Relaxed surfaces of YMnSiO5 (C2/c)

Miller indices refer to the conventional cell with roughly a = 6.5 Å, b = 9.0 Å, c = 6.7 Å, beta = 112.8°. A slab's termination, or an adsorbate's site, needn't be the most stable one. Unless it was free, the lattice is the bulk crystal's, which may come from another functional.

A (100) slab (8 Mn, 40 O, 8 Si and 8 Y atoms), relaxed in r2SCAN:
64
Lattice="6.7301 0 0 0 9.032 0 0 0 26.3388" pbc="T T F"
O 0.954 8.615 7.807
O 3.948 0.828 7.873
O 2.909 6.546 8.137
O 6.271 2.529 8.251
O 1.721 3.843 8.337
O 5.061 5.254 8.428
Y 1.788 1.508 8.641
Mn 6.709 4.434 8.664
Mn 3.33 4.667 8.719
Si 1.654 7.471 8.693
Si 4.954 1.71 8.793
Y 4.871 7.554 8.844
O 0.489 6.42 9.221
O 3.937 2.847 9.474
O 5.567 0.535 9.791
O 2.451 8.361 9.857
O 6.528 4.168 10.71
O 2.854 5.153 10.756
O 1.526 2.086 10.858
O 4.937 6.89 10.991
Y 0.621 6.092 11.584
O 0.392 8.305 11.573
Mn 2.068 0.018 11.682
Mn 5.436 0.052 11.673
O 3.733 0.781 11.709
Si 0.423 3.007 11.655
Y 3.601 2.992 11.792
Si 3.765 6.067 11.77
O 5.957 2.117 12.29
O 2.698 7.056 12.511
O 1.313 3.839 12.775
O 4.436 4.96 12.77
O 1.661 0.677 13.564
O 5.269 8.588 13.569
O 0.276 6.492 13.828
O 3.748 2.399 14.049
Y 6.104 1.524 14.546
O 5.972 3.735 14.63
Si 5.94 7.481 14.569
Si 2.551 1.509 14.684
Mn 0.907 4.498 14.656
Mn 4.268 4.464 14.666
O 2.583 5.243 14.765
Y 2.354 7.456 14.754
O 4.768 6.658 15.348
O 1.449 2.43 15.48
O 3.176 0.348 15.629
O 0.121 8.395 15.583
O 4.138 3.981 16.548
O 0.524 5.187 16.482
O 5.767 1.669 16.865
O 2.485 7.128 17.118
Si 4.751 2.806 17.546
Y 4.833 5.994 17.495
Si 1.32 6.077 17.646
Mn 6.374 8.881 17.62
Mn 2.995 0.082 17.675
Y 1.186 3.008 17.698
O 4.643 8.294 17.911
O 1.254 0.673 18.002
O 3.434 1.987 18.088
O 0.066 7.002 18.202
O 5.756 3.688 18.466
O 2.021 4.933 18.532
